Relaxed structures: amorphous SiO2/HfO2 with an oxide layer of 50% B and 50% Eu

Each slab has the added oxide between SiO2 below and HfO2 above. Learned potentials melted, quenched and relaxed it. DFT then relaxed only its middle, for up to 12 steps.

A slab (B4Eu4Hf24O108Si24), relaxed in r2SCAN:
164
Lattice="10.5 0 0 0 10.5 0 0 0 29" pbc="T T F"
O 6.786 10.088 5.211
O 1.712 0.873 5.34
O 9.535 0.22 5.416
O 4.285 0.281 5.404
O 4.627 8.132 5.471
O 4.343 5.45 5.718
O 7.779 2.079 5.771
O 3.583 2.873 5.763
O 2.183 6.984 5.786
Si 5.308 9.598 5.822
Si 8.001 0.454 5.949
Si 3.167 1.306 5.972
O 9.868 6.897 6.095
Si 0.483 0.132 6.151
Si 3.774 6.914 6.182
O 8.024 4.979 6.362
O 0.832 9.074 6.425
Si 4.42 4.039 6.546
Si 0.841 7.464 6.574
Si 7.532 3.424 6.694
O 5.934 3.531 6.753
Si 8.569 6.41 6.985
O 7.524 7.674 7.227
O 5.565 9.463 7.419
O 7.997 10.326 7.478
O 0.487 0.898 7.598
O 3.092 1.121 7.577
O 3.866 6.94 7.827
O 8.294 2.97 8.046
Si 7.041 9.083 7.98
O 3.903 4.361 8.06
O 1.005 6.893 8.098
Si 1.804 0.98 8.543
O 9.058 6.115 8.495
Si 3.947 5.738 8.933
Si 10.373 6.699 9.247
O 2.002 10.121 9.374
O 1.777 2.258 9.508
O 6.947 8.995 9.584
Si 8.067 2.684 9.684
O 5.318 5.867 9.816
O 10.297 8.173 9.929
O 2.774 5.718 10.049
O 6.585 2.318 10.185
O 9.186 1.597 10.263
O 4.38 9.228 10.257
O 0.163 5.696 10.475
O 8.474 4.014 10.565
Si 2.965 9.839 10.643
Si 5.918 9.158 10.852
Si 2.2 2.163 11.061
O 3.224 0.873 11.286
O 3.101 3.462 11.408
Si 5.605 6.21 11.377
Si 0.404 8.667 11.361
Si 2.881 5.074 11.528
O 2.041 8.823 11.503
Si 9.94 1.162 11.634
O 5.954 7.734 11.643
O 10.273 10.097 11.601
O 6.177 10.355 11.847
O 0.837 2.007 11.868
O 6.78 5.359 12.014
Eu 5.574 1.893 12.11
Si 8.084 4.422 12.069
Si 0.146 5.913 12.093
O 4.219 5.765 12.208
O 0.013 7.494 12.415
O 1.634 5.353 12.504
O 9.398 5.115 12.725
O 9.18 1.356 13.008
O 7.532 3.2 13.037
O 4.582 3.298 13.663
Si 8.427 2.254 14.124
O 3.558 1.225 14.377
B 3.803 2.523 14.487
Eu 4.007 5.444 14.737
O 7.501 1.272 14.97
O 9.36 3.225 14.993
O 2.268 6.569 15.252
O 3.232 3.363 15.555
O 3.88 8.307 15.666
B 2.551 7.762 15.792
O 6.662 9.125 16.047
O 5.443 6.027 16.152
Eu 3.199 10.421 16.324
B 9.675 3.237 16.377
O 1.692 8.649 16.387
Hf 8.042 10.385 16.401
O 9.625 9.368 16.698
B 3.701 3.034 16.836
O 4.412 1.88 16.918
O 9.724 1.994 17.003
O 9.89 4.431 16.959
Hf 5.46 7.858 17.015
O 3.53 3.841 17.885
O 1.727 0.126 18.142
Hf 0.419 8.645 18.105
O 4.488 10.091 18.149
O 7.243 0.326 18.166
O 6.817 6.918 18.232
O 1.5 6.798 18.287
O 4.129 7.116 18.306
O 6.505 3.167 18.402
Eu 5.323 5.154 18.454
Hf 5.474 1.363 18.612
O 1.098 3.356 18.601
Hf 0.192 5.296 18.602
Hf 0.249 1.492 18.76
O 9.606 7.236 18.821
O 9.861 10.111 19.2
O 9.028 4.914 19.657
O 3.908 1.716 19.803
Hf 7.93 6.83 19.826
O 9.126 1.925 19.873
Hf 7.776 3.396 19.948
Hf 2.651 3.474 19.91
Hf 2.877 7.002 19.876
Hf 2.946 10.246 19.926
Hf 8.11 10.492 19.987
O 3.814 5.126 20.1
O 1.447 8.718 20.105
O 7.247 8.698 20.314
O 6.622 1.519 20.399
O 1.436 1.59 20.421
O 1.3 5.159 20.378
O 6.649 5.174 20.372
O 3.929 8.663 20.404
O 2.566 3.409 22.018
O 7.817 3.405 22.014
O 2.566 6.908 22.017
O 7.815 6.904 22.015
O 2.566 10.406 22.017
O 7.815 10.404 22.015
O 0.037 3.405 22.213
O 5.288 3.405 22.212
O 0.038 6.907 22.212
O 5.287 6.905 22.21
O 0.038 10.407 22.212
O 5.287 10.405 22.21
Hf 1.15 1.657 22.501
Hf 6.4 1.655 22.497
Hf 1.151 5.158 22.501
Hf 6.401 5.155 22.497
Hf 1.152 8.657 22.5
Hf 6.4 8.656 22.497
Hf 3.815 3.405 23.602
Hf 9.063 3.405 23.601
Hf 3.814 6.904 23.601
Hf 9.063 6.904 23.6
Hf 3.814 10.404 23.602
Hf 9.064 10.404 23.601
O 2.517 1.658 23.975
O 4.959 1.655 24.023
O 7.766 1.658 23.972
O 10.209 1.655 24.025
O 2.517 5.162 23.977
O 4.959 5.154 24.023
O 7.766 5.157 23.973
O 10.207 5.155 24.023
O 2.517 8.658 23.976
O 4.96 8.654 24.021
O 7.766 8.656 23.973
O 10.209 8.656 24.025

A slab (B4Eu4Hf24O108Si24), relaxed in r2SCAN:
164
Lattice="10.5 0 0 0 10.5 0 0 0 29" pbc="T T F"
O 10.209 9.089 5.338
O 7.659 10.104 5.329
O 9.969 1.146 5.426
O 5.818 1.536 5.443
O 5.078 9.391 5.403
O 4.571 6.675 5.519
O 2.568 8.235 5.538
O 1.618 2.688 5.689
Si 6.171 0 5.904
O 4.926 4.071 5.89
O 2.42 5.132 5.93
Si 9.177 10.267 5.859
Si 4.148 8.184 5.993
O 7.561 3.459 6.078
Si 1.2 8.951 6.053
O 1.77 10.483 6.064
Si 0.911 1.338 6.195
Si 6.017 2.934 6.282
Si 4.015 5.354 6.307
Si 1.333 4.062 6.523
O 10.188 4.301 6.53
Si 8.727 3.839 7.167
O 0.701 8.116 7.357
O 6.209 0.022 7.534
O 9.097 10.41 7.499
O 4.386 8.223 7.615
O 0.667 1.459 7.794
O 5.759 2.565 7.853
O 4.184 5.686 7.916
O 1.819 3.884 8.045
O 8.077 5.046 8.028
O 8.884 2.545 8.14
Si 9.695 1.157 8.385
Si 5.887 1.155 8.644
Si 4.749 7.035 8.676
O 6.361 6.863 8.886
Si 0.97 7.788 8.891
O 2.03 6.541 8.977
Si 1.921 4.909 9.313
Si 7.258 5.541 9.398
O 10.139 7.023 9.461
O 7.147 1.175 9.726
O 9.803 0.644 9.904
O 4.792 1.008 9.867
O 0.91 9.087 9.87
O 3.244 4.47 10.126
O 6.022 4.605 10.081
O 4.191 7.393 10.133
O 0.545 4.709 10.164
O 8.432 5.614 10.572
Si 10.064 5.936 10.67
O 8.62 8.878 10.743
Si 10.058 9.738 10.668
Si 6.094 0.739 10.887
Si 4.627 4.473 10.944
O 6.064 9.667 11.096
Si 4.743 7.212 11.652
O 6.378 7.357 11.702
Si 7.281 8.726 11.673
O 4.505 3.157 11.882
O 4.524 5.655 12.059
O 0.312 6.446 12.084
O 0.041 9.901 12.175
O 6.325 1.457 12.326
O 3.755 8.091 12.593
O 10.369 3.869 13.027
Si 5.185 2.35 13.065
Eu 1.291 8.544 13.203
O 7.488 9.241 13.156
O 4.189 1.198 13.677
Hf 1.086 5.224 13.856
Eu 4.715 9.22 14.245
B 2.979 0.997 14.338
O 5.751 3.234 14.278
Si 9.844 3.18 14.39
O 2.555 10.211 14.368
O 10.009 1.59 14.523
O 8.311 3.625 14.686
O 2.848 4.684 14.673
O 5.873 7.236 14.677
O 0.713 6.904 14.797
Eu 8.331 10.11 14.942
O 0.116 9.444 14.966
O 2.314 1.917 15.06
Si 6.96 3.094 15.398
O 0.378 4.042 15.412
Eu 4.621 5.737 15.744
O 3.515 7.872 15.717
O 6.341 9.291 15.73
B 6.294 7.909 15.813
Hf 0.707 0.689 15.979
O 7.169 1.625 16.001
O 8.677 8.123 16.208
Hf 2.334 3.485 16.468
O 6.505 4.249 16.48
Hf 0.158 8.079 16.461
O 9.384 0.473 16.762
O 6.223 7.238 17.017
B 3.066 8.068 17.017
O 2.996 5.13 17.335
O 1.158 9.769 17.323
O 1.009 2.23 17.368
O 1.927 7.333 17.412
O 3.81 2.626 17.463
O 3.779 8.848 17.874
Hf 8.032 1.034 18.074
Hf 7.509 4.29 18.247
O 8.522 5.908 18.172
Hf 7.898 7.756 18.16
O 9.011 3.006 18.415
O 6.941 9.874 18.363
O 9.796 8.339 18.455
O 6.539 2.358 18.682
Hf 2.49 5.96 19.131
Hf 4.656 2.476 19.242
Hf 5.194 9.187 19.211
Hf 0.282 2.417 19.284
O 4.392 6.653 19.338
Hf 0.603 9.54 19.318
O 9.528 0.639 19.361
O 4.626 0.55 19.517
O 1.32 4.206 19.643
O 6.269 4.778 19.703
O 1.508 0.839 19.802
O 6.718 7.836 19.818
O 3.962 4.456 19.909
O 1.621 7.789 19.853
B 4.97 5.508 20.009
O 0.109 2.487 21.413
O 5.36 2.49 21.417
O 0.114 5.99 21.415
O 5.363 5.988 21.416
O 0.112 9.492 21.416
O 5.363 9.491 21.417
O 2.638 2.489 21.615
O 7.888 2.488 21.612
O 2.641 5.987 21.613
O 7.891 5.989 21.61
O 2.64 9.489 21.613
O 7.889 9.489 21.62
Hf 1.527 0.738 21.898
Hf 6.777 0.738 21.902
Hf 1.527 4.239 21.9
Hf 6.776 4.238 21.899
Hf 1.529 7.738 21.899
Hf 6.778 7.738 21.901
Hf 4.112 2.488 23.004
Hf 9.364 2.487 23
Hf 4.115 5.987 23.003
Hf 9.363 5.987 23.001
Hf 4.114 9.489 23.002
Hf 9.367 9.487 23.004
O 0.162 0.739 23.373
O 2.969 0.739 23.426
O 5.41 0.74 23.375
O 8.221 0.74 23.428
O 0.159 4.238 23.37
O 2.968 4.239 23.428
O 5.41 4.237 23.373
O 8.219 4.239 23.423
O 0.161 7.74 23.372
O 2.97 7.739 23.425
O 5.411 7.737 23.373
O 8.22 7.736 23.427

A slab (B4Eu4Hf24O108Si24), relaxed in r2SCAN:
164
Lattice="10.5 0 0 0 10.5 0 0 0 30" pbc="T T F"
O 7.376 3.233 5.447
O 6.539 0.26 5.855
Si 7.037 1.801 6.232
O 9.09 5.178 6.347
O 6.461 5.6 6.401
Si 7.638 4.477 6.487
O 8.537 1.467 6.759
O 10.352 9.984 6.816
O 4.227 7.091 6.86
O 6.605 8.215 6.919
O 0.634 2.072 7.04
O 5.668 2.308 6.971
O 10.481 7.232 7.075
Si 6.073 9.755 7.071
Si 5.798 6.813 7.23
O 4.453 9.65 7.208
Si 9.944 0.983 7.346
O 2.06 8.692 7.342
O 3.15 3.108 7.437
O 0.946 4.693 7.448
Si 10.15 5.696 7.472
Si 0.469 8.68 7.592
Si 3.575 8.362 7.678
Si 1.544 3.213 7.778
O 7.687 3.846 7.985
Si 4.573 2.698 8.097
O 6.627 10.364 8.487
O 5.784 6.479 8.837
O 9.738 0.863 8.947
O 5.279 3.87 9.012
O 9.519 5.755 8.965
O 4.537 1.378 9.053
O 0.088 8.867 9.174
O 3.736 7.984 9.267
O 1.504 2.949 9.365
Si 6.876 3.673 9.37
Si 5.978 0.838 9.619
O 6.974 2.118 9.845
Si 4.881 7.131 10.042
Si 10.338 10.247 9.982
O 7.61 4.632 10.449
Si 9.142 5.213 10.437
O 1.294 0.003 10.644
Si 1.146 3.412 10.876
O 10.144 4.019 10.896
O 5.997 7.958 10.858
O 5.755 0.149 11.034
O 3.992 6.282 11.094
O 9.258 10.156 11.18
O 2.249 4.451 11.377
O 9.31 6.441 11.458
O 1.211 2.182 11.931
Si 1.839 0.691 11.994
O 3.43 0.681 12.087
Si 2.737 5.837 12.051
O 1.41 6.806 12.051
Si 4.921 0.173 12.424
Si 6.218 8.186 12.446
Si 10.381 6.844 12.624
Si 9.005 9.582 12.662
O 7.481 9.157 12.801
O 10.015 8.385 13.014
O 4.944 9.121 12.96
O 6.382 6.792 13.173
O 1.315 10.405 13.326
O 5.633 1.159 13.468
O 3.277 5.678 13.555
O 9.275 0.285 13.809
O 10.131 5.922 13.91
Si 0.294 0.287 14.512
Eu 5.089 5.985 14.641
Eu 6.983 2.036 14.794
O 0.787 1.797 14.895
O 6.402 4.124 15.201
O 9.064 3.2 15.564
O 6.098 7.94 15.714
Eu 9.395 5.468 15.824
O 0.201 9.882 15.854
O 8.485 8.105 15.964
B 7.233 8.63 16.103
Si 1.2 2.626 16.2
O 1.142 4.238 16.168
B 3.909 1.377 16.303
O 3.849 0.034 16.374
O 5.095 2.062 16.353
O 4.116 4.823 16.529
O 3.457 7.471 16.527
B 9.134 2.424 16.65
O 2.693 2.094 16.676
O 0.483 6.938 16.818
O 6.914 9.828 16.766
Hf 2.359 5.801 16.893
Hf 4.798 8.803 16.991
O 7.982 1.859 17.122
Hf 5.815 3.97 17.14
Hf 9.976 8.58 17.194
O 10.4 2.15 17.257
O 7.549 5.204 17.423
Hf 7.008 0.644 18.518
O 5.704 7.78 18.509
O 8.667 7.638 18.584
O 9.087 10.237 18.593
O 2.127 5.305 18.703
O 5.185 10.214 18.662
O 5.413 5.107 18.777
O 1.545 10.291 18.781
O 6.045 2.466 18.893
Eu 3.389 1.171 18.966
Hf 7.069 6.368 19.054
Hf 10.494 1.197 19.29
O 1.462 2.466 19.378
O 3.505 7.987 20.023
O 0.195 8.012 20.162
O 9.296 2.62 20.259
O 3.719 2.826 20.291
Hf 5.383 3.94 20.343
Hf 2.131 4.15 20.27
Hf 5.261 8.873 20.277
Hf 8.852 8.858 20.268
Hf 1.868 9.015 20.339
O 7.197 10.432 20.434
O 7.104 7.833 20.627
O 7.132 5.085 20.728
O 0.034 4.611 20.848
O 3.654 10.388 20.81
O 0.067 0.004 20.865
O 3.781 5.188 20.895
B 9.532 3.684 21.034
O 1.94 3.935 22.415
O 5.434 3.936 22.414
O 8.937 3.94 22.409
O 1.935 9.186 22.412
O 5.443 9.187 22.41
O 8.934 9.188 22.412
O 1.936 1.211 22.612
O 5.44 1.211 22.605
O 8.938 1.216 22.596
O 1.94 6.461 22.607
O 5.437 6.463 22.603
O 8.937 6.464 22.605
Hf 0.185 0.098 22.895
Hf 3.687 0.099 22.895
Hf 7.19 0.096 22.894
Hf 0.187 5.349 22.895
Hf 3.688 5.346 22.899
Hf 7.186 5.348 22.894
Hf 1.937 2.684 23.999
Hf 5.439 2.681 23.996
Hf 8.937 2.682 23.991
Hf 1.938 7.932 23.995
Hf 5.439 7.932 23.994
Hf 8.937 7.933 23.996
O 0.183 1.534 24.422
O 3.689 1.533 24.422
O 7.192 1.531 24.419
O 0.186 3.976 24.366
O 3.687 3.974 24.373
O 7.186 3.973 24.365
O 0.187 6.784 24.421
O 3.689 6.785 24.422
O 7.186 6.782 24.422
O 0.182 9.226 24.367
O 3.688 9.225 24.363
O 7.187 9.225 24.37

A slab (B4Eu4Hf24O108Si24), relaxed in r2SCAN:
164
Lattice="10.5 0 0 0 10.5 0 0 0 29" pbc="T T F"
O 6.931 1.698 5.178
O 6.355 4.455 5.407
O 7.755 9.486 5.402
O 8.863 3.273 5.527
O 6.727 7.056 5.677
Si 7.271 3.165 5.822
O 9.401 7.14 5.764
Si 6.895 0.259 5.979
O 0.881 2.665 6.014
O 5.298 10.439 5.981
O 4.234 6.1 6.092
Si 8.002 7.991 6.063
Si 5.842 5.8 6.222
O 1.516 6.285 6.23
O 3.029 1.208 6.599
O 3.01 3.944 6.622
Si 10.006 3.238 6.664
Si 2.876 5.554 6.815
Si 10.464 6.344 6.771
Si 2.219 2.569 6.933
O 10.113 4.796 7.109
Si 4.367 0.51 7.185
O 7.133 3.147 7.434
O 7.339 0.576 7.538
O 8.03 8.326 7.648
O 6.109 5.636 7.809
O 9.803 2.257 7.982
O 5.075 1.674 8.087
O 4.183 9.731 8.147
O 10.271 7.116 8.194
Si 6.678 1.872 8.305
O 2.779 5.827 8.415
O 1.797 2.549 8.513
Si 8.895 7.682 8.853
Si 0.368 2.25 9.197
Si 6.401 6.319 9.194
O 5.456 7.646 9.155
O 7.982 6.492 9.433
Si 4.299 8.767 9.421
O 2.851 8.053 9.648
O 7.062 1.95 9.85
Si 2.591 6.474 9.895
O 0.444 0.856 10.012
O 9.047 8.739 10.08
O 10.463 3.378 10.267
O 6.01 5.245 10.35
O 1.176 6.151 10.595
O 4.652 9.487 10.826
O 3.659 6.011 11.076
Si 7.085 2.214 11.451
Si 0.784 0.583 11.568
Si 5.244 5.942 11.562
O 8.241 3.342 11.713
Si 9.298 8.652 11.693
Si 9.842 3.374 11.763
O 5.882 7.418 11.808
O 9.713 7.137 12.018
O 0.044 9.673 11.982
O 2.233 0.426 12.123
O 5.655 2.575 12.065
Si 0.478 6.147 12.082
O 7.647 0.904 12.214
Si 4.987 8.725 12.235
O 10.477 1.9 12.383
O 10.449 4.669 12.471
O 8.174 9.025 12.781
O 5.155 5.24 12.988
O 3.75 8.093 13.069
O 1.495 6.716 13.196
O 5.735 9.794 13.16
Si 7.277 10.279 13.326
O 2.956 4.16 13.623
Hf 4.684 3.182 13.686
Hf 3.32 6.033 13.721
Eu 1.877 9.341 13.745
B 10.238 1.694 13.921
O 0.363 0.645 14.42
O 9.398 2.601 14.363
O 7.405 0.273 14.851
O 3.834 1.986 15.028
O 5.968 3.574 15.12
O 0.57 8.5 15.358
O 2.946 10.317 15.379
O 4.05 6.092 15.514
B 3.921 0.734 15.653
O 9.047 5.72 15.848
Eu 7.859 2.707 15.919
O 5.639 8.183 16.336
O 4.969 0.596 16.531
Hf 9.826 7.583 16.483
Eu 0.789 0.133 16.698
Si 4.771 6.901 16.747
O 8.412 8.838 16.706
Hf 6.687 9.863 16.698
B 9.546 5.046 16.923
Eu 4.61 3.614 17.02
O 0.917 2.194 17.314
O 9.293 3.784 17.367
O 7.529 1.099 17.456
O 5.645 5.745 17.522
O 10.348 5.935 17.702
O 3.513 7.318 17.671
O 2.918 4.455 18.039
O 2.517 10.276 18.042
O 0.402 8.525 18.13
O 6.357 3.324 18.373
O 9.999 0.489 18.707
Hf 2.376 8.366 18.799
O 6.337 9.7 18.825
Hf 10.431 2.517 18.891
Hf 6.785 1.577 19.241
B 5.446 8.796 19.407
Hf 6.279 5.462 19.463
O 8.236 5.107 19.642
Hf 3.101 0.634 19.735
O 0.677 4.287 19.744
Hf 9.955 5.929 19.688
O 4.158 9.244 19.687
Hf 2.662 4.879 19.847
O 5.68 7.469 19.762
Hf 10.157 9.49 19.909
O 4.822 1.654 19.974
O 1.64 6.779 19.982
O 1.611 1.949 20.11
O 8.466 2.126 20.101
O 4.667 4.665 20.116
O 9.015 7.746 20.053
O 1.557 9.546 20.331
O 3.207 0.696 21.772
O 6.71 0.697 21.771
O 10.205 0.69 21.769
O 3.201 5.945 21.77
O 6.708 5.947 21.767
O 10.21 5.94 21.768
O 3.208 3.221 21.96
O 6.707 3.223 21.958
O 10.207 3.216 21.964
O 3.207 8.471 21.961
O 6.707 8.473 21.959
O 10.209 8.467 21.961
Hf 8.456 7.354 22.248
Hf 1.457 2.102 22.253
Hf 4.957 2.106 22.253
Hf 8.456 2.103 22.254
Hf 1.456 7.351 22.254
Hf 4.955 7.357 22.25
Hf 6.707 4.69 23.349
Hf 3.207 4.689 23.352
Hf 10.207 4.688 23.352
Hf 3.207 9.938 23.353
Hf 6.708 9.939 23.352
Hf 10.207 9.937 23.352
O 1.455 0.728 23.724
O 4.957 0.731 23.724
O 8.457 0.73 23.728
O 1.454 5.979 23.729
O 4.955 5.981 23.72
O 8.456 5.981 23.72
O 1.458 3.537 23.779
O 4.958 3.54 23.778
O 8.454 3.54 23.779
O 1.458 8.787 23.78
O 4.958 8.789 23.78
O 8.456 8.788 23.775

A slab (B4Eu4Hf24O108Si24), relaxed in r2SCAN:
164
Lattice="10.5 0 0 0 10.5 0 0 0 29" pbc="T T F"
O 0.493 5.216 5.072
O 2.573 7.153 5.259
O 10.473 7.84 5.514
O 10.097 2.412 5.675
Si 1.056 6.641 5.697
O 5.292 7.533 5.779
O 3.752 9.564 5.811
O 7.954 8.522 5.925
Si 0.107 3.94 6.064
O 7.368 5.939 6.139
Si 3.743 7.962 6.112
O 5.491 1.182 6.278
Si 6.806 7.455 6.395
O 10.063 10.273 6.402
Si 9.496 8.738 6.467
O 2.925 1.389 6.55
Si 4.159 0.345 6.704
O 8.011 1.134 6.811
Si 9.605 1.288 6.783
O 1.523 3.655 6.768
O 6.892 3.44 6.932
O 9.396 4.462 7.001
Si 6.64 1.864 7.209
Si 7.82 4.749 7.165
O 1.114 6.364 7.289
Si 2.595 2.684 7.441
O 3.295 7.754 7.676
O 3.906 3.559 7.76
O 6.683 7.696 8.007
O 9.544 8.254 8.028
O 5.128 5.672 8.228
O 4.412 10.347 8.24
O 10.08 1.79 8.277
Si 2.109 6.927 8.421
O 7.615 5.301 8.683
O 6.284 1.548 8.774
O 2.072 2.208 8.877
Si 4.027 4.717 8.881
Si 6.416 6.373 8.891
O 2.759 5.688 9.223
Si 5.553 0.222 9.359
O 1.246 7.878 9.445
Si 0.546 2.378 9.463
Si 10.083 7.888 9.5
O 0.197 3.97 9.719
O 6.817 9.721 9.655
O 9.651 6.438 10.073
O 4.398 4.045 10.289
O 9.399 9.082 10.392
O 6.225 6.65 10.459
O 4.776 0.38 10.757
O 0.265 1.548 10.774
Si 10.357 5.128 10.828
Si 7.899 9.506 10.84
O 1.118 5.736 11.595
O 7.89 0.375 11.774
Si 4.045 3.658 11.828
O 7.406 8.437 11.919
O 2.591 2.914 11.962
O 9.358 4.438 11.951
Si 6.489 7.109 12.012
Si 4.789 0.909 12.287
O 5.133 2.505 12.257
Eu 2.834 6.784 12.326
Eu 9.442 2.004 12.384
O 4.08 4.979 12.726
O 5.069 7.424 12.706
O 3.335 0.646 12.959
O 7.312 6.092 12.979
B 7.283 0.28 13.111
O 5.93 0.18 13.172
Si 2.339 1.917 13.247
O 0.777 1.587 13.569
Hf 8.946 5.047 13.943
O 8.13 0.489 14.104
O 9.238 3.184 14.228
O 2.19 6.808 14.32
O 2.637 2.717 14.612
Eu 5.389 5.896 14.569
O 0.357 4.916 14.824
O 5.341 3.749 15.036
O 7.428 4.785 15.225
Hf 0.601 2.851 15.361
B 6.657 3.6 15.417
Si 1.097 6.311 15.391
O 10.217 7.243 15.44
O 7.08 2.432 15.882
Hf 8.21 0.776 16.227
O 9.911 1.713 16.415
O 9.039 9.442 16.445
O 3.518 0.44 16.459
Eu 4.048 2.527 16.502
O 4.675 6.48 16.483
Si 10.193 8.36 16.707
O 1.197 8.96 16.735
O 1.661 6.016 16.839
O 1.807 3.114 16.925
B 4.369 5.831 17.611
O 6.964 0.592 17.775
O 4.708 4.495 17.834
Hf 2.54 9.98 17.753
O 10.037 7.522 18.114
O 1.181 0.726 18.62
O 0.126 4.285 18.715
O 3.683 6.446 18.693
O 3.669 2.263 18.82
Hf 1.549 5.828 18.821
Hf 1.715 2.722 18.876
O 6.797 7.142 18.918
O 3.763 9.002 18.887
O 7.351 4.546 18.979
B 7.108 5.863 19.556
Hf 6.917 0.642 19.692
O 2.617 4.367 19.703
O 8.539 9.765 19.739
O 8.553 1.974 19.771
Hf 4.668 3.865 19.789
Hf 5.048 7.776 19.773
Hf 9.05 4.004 19.939
Hf 10.127 0.536 19.978
Hf 9.369 7.818 19.986
O 5.878 2.35 20.36
O 5.762 5.71 20.402
O 8.371 6.025 20.353
O 0.525 6.385 20.36
O 0.415 9.25 20.42
O 5.953 9.466 20.398
O 0.489 2.378 20.463
O 4.523 0.644 22.03
O 9.774 0.641 22.026
O 4.523 4.148 22.033
O 9.775 4.143 22.023
O 4.523 7.644 22.033
O 9.772 7.642 22.023
O 1.803 0.641 22.23
O 7.053 0.64 22.217
O 1.804 4.14 22.227
O 7.053 4.141 22.218
O 1.803 7.643 22.228
O 7.05 7.639 22.225
Hf 0.691 2.39 22.512
Hf 5.938 2.39 22.508
Hf 0.691 5.891 22.508
Hf 5.936 5.888 22.516
Hf 0.69 9.39 22.511
Hf 5.938 9.391 22.51
Hf 3.277 0.641 23.618
Hf 8.524 0.638 23.609
Hf 3.276 4.14 23.619
Hf 8.526 4.138 23.608
Hf 3.276 7.641 23.62
Hf 8.527 7.637 23.609
O 2.131 2.391 24.044
O 4.573 2.394 23.985
O 7.38 2.388 24.032
O 9.821 2.393 23.983
O 2.13 5.891 24.039
O 4.573 5.891 23.994
O 7.381 5.886 24.037
O 9.822 5.888 23.98
O 2.132 9.391 24.043
O 4.575 9.393 23.989
O 7.381 9.392 24.032
O 9.822 9.387 23.983

A slab (B4Eu4Hf24O108Si24), relaxed in r2SCAN:
164
Lattice="10.5 0 0 0 10.5 0 0 0 29" pbc="T T F"
O 1.396 0.926 5.243
O 4.021 1.155 5.285
O 2.792 8.955 5.29
O 6.609 2.054 5.439
O 0.823 3.657 5.549
Si 2.76 0.124 5.704
O 9.337 1.757 5.691
O 4.261 6.503 5.74
O 4.731 3.863 5.814
Si 0.438 2.083 5.934
Si 5.057 2.26 5.971
O 1.676 6.366 6.138
Si 2.963 7.455 6.121
Si 7.914 2.068 6.444
O 9.622 5.495 6.35
Si 0.707 5.04 6.487
Si 5.08 5.308 6.539
O 6.716 5.609 6.551
O 8.079 3.522 7.148
Si 8.201 5.135 7.12
O 2.84 0.066 7.323
O 0.707 1.94 7.516
O 7.493 1.018 7.635
O 5.08 1.998 7.584
O 3.342 8.028 7.598
O 5.368 9.921 7.898
O 1.086 4.467 7.999
O 4.499 5.243 8.068
Si 3.788 9.513 8.091
Si 6.01 0.874 8.313
O 8.447 5.785 8.577
Si 0.792 3.009 8.718
O 9.143 8.217 9.536
O 9.918 3.25 9.614
Si 9.385 6.619 9.632
Si 4.414 5.484 9.713
O 0.536 6.504 9.658
O 3.655 9.384 9.683
O 1.73 2.185 9.793
O 5.981 1.056 9.896
O 0.435 10.222 9.868
O 2.856 5.346 10.229
O 4.777 7.01 10.212
O 8.357 0.042 10.409
O 5.41 4.403 10.438
Si 9.601 9.464 10.494
Si 4.686 8.564 10.643
O 6.227 9.064 10.636
Si 1.114 0.956 10.694
Si 6.826 0.053 10.848
Si 1.612 6.2 10.85
O 7.655 2.867 10.97
O 8.919 5.957 11.016
Si 9.306 2.803 11.079
O 10.314 1.555 11.529
O 2.333 0.385 11.624
Si 6.331 3.672 11.593
O 2.112 7.508 11.699
O 9.841 9.095 12.023
O 0.809 5.45 12.053
O 4.147 9.229 12.06
Si 9.705 5.342 12.293
B 2.935 9.879 12.307
O 6.538 0.496 12.391
O 5.398 2.587 12.404
O 9.526 3.753 12.356
O 6.775 4.759 12.688
B 5.505 1.349 12.956
O 6.61 7.376 13.127
Si 2.166 7.658 13.363
O 8.943 6.031 13.518
O 2.316 9.374 13.451
Si 7.281 6.02 13.589
O 4.795 0.759 13.943
O 3.403 6.907 13.983
Eu 6.21 9.263 14.04
Eu 10.315 9.797 14.044
O 0.768 7.576 14.192
O 1.169 0.914 14.899
O 8.053 10.101 14.88
O 7.072 5.803 15.204
Eu 3.271 0.041 15.682
B 1.398 2.013 15.671
O 8.474 3.938 15.716
B 8.278 5.268 15.773
O 2.725 2.261 16.028
O 5.175 8.914 15.964
Eu 3.88 6.723 16.13
O 9.805 8.966 16.139
Hf 0.408 7.128 16.249
O 0.603 2.897 16.346
O 9.235 6.121 16.263
O 2.28 8.445 16.386
Si 8.678 10.156 16.423
O 9.319 1.103 16.639
O 1.918 5.682 16.608
Hf 9.199 3.021 17.322
Hf 2.238 3.655 17.628
O 7.544 9.959 17.61
O 7.21 2.142 17.775
O 4.295 5.063 17.76
O 3.896 10.332 17.895
O 4.135 2.591 18.035
Hf 5.698 9.079 17.997
O 0.904 10.263 17.977
O 7.623 4.603 18.119
O 0.421 7.478 18.223
O 0.358 4.29 18.286
O 4.13 7.75 18.25
Hf 5.863 3.492 18.404
Hf 2.162 8.81 18.442
O 6.712 7.521 18.661
O 2.016 2.14 19.116
O 9.341 2.135 19.236
Hf 7.607 0.931 19.409
Hf 3.909 1.172 19.443
Hf 0.688 5.903 19.447
Hf 0.435 0.873 19.484
Hf 7.546 5.994 19.466
Hf 3.953 6.141 19.485
O 2.459 4.786 19.79
O 2.293 7.281 19.821
O 5.825 10.146 19.76
O 5.834 2.191 19.893
O 5.777 5.035 19.952
O 2.383 10.191 20.031
O 9.229 10.224 20.005
O 9.349 5.432 20.052
O 0.569 0.872 21.595
O 4.079 0.872 21.598
O 7.569 0.872 21.598
O 0.573 6.123 21.595
O 4.077 6.121 21.596
O 7.571 6.122 21.596
O 0.573 3.592 21.785
O 4.075 3.591 21.787
O 7.577 3.592 21.788
O 0.569 8.843 21.799
O 4.073 8.842 21.796
O 7.567 8.841 21.797
Hf 2.325 4.706 22.073
Hf 5.825 4.709 22.073
Hf 9.325 4.707 22.075
Hf 2.321 9.954 22.08
Hf 5.821 9.959 22.085
Hf 9.318 9.955 22.082
Hf 0.571 2.119 23.179
Hf 4.073 2.12 23.18
Hf 7.573 2.121 23.182
Hf 0.57 7.366 23.185
Hf 4.071 7.367 23.185
Hf 7.568 7.366 23.186
O 2.321 0.82 23.552
O 5.822 0.824 23.561
O 9.318 0.821 23.554
O 2.322 3.262 23.598
O 5.824 3.266 23.6
O 9.326 3.264 23.604
O 2.321 6.067 23.551
O 5.822 6.069 23.555
O 9.322 6.069 23.553
O 2.321 8.51 23.608
O 5.818 8.513 23.614
O 9.317 8.51 23.609
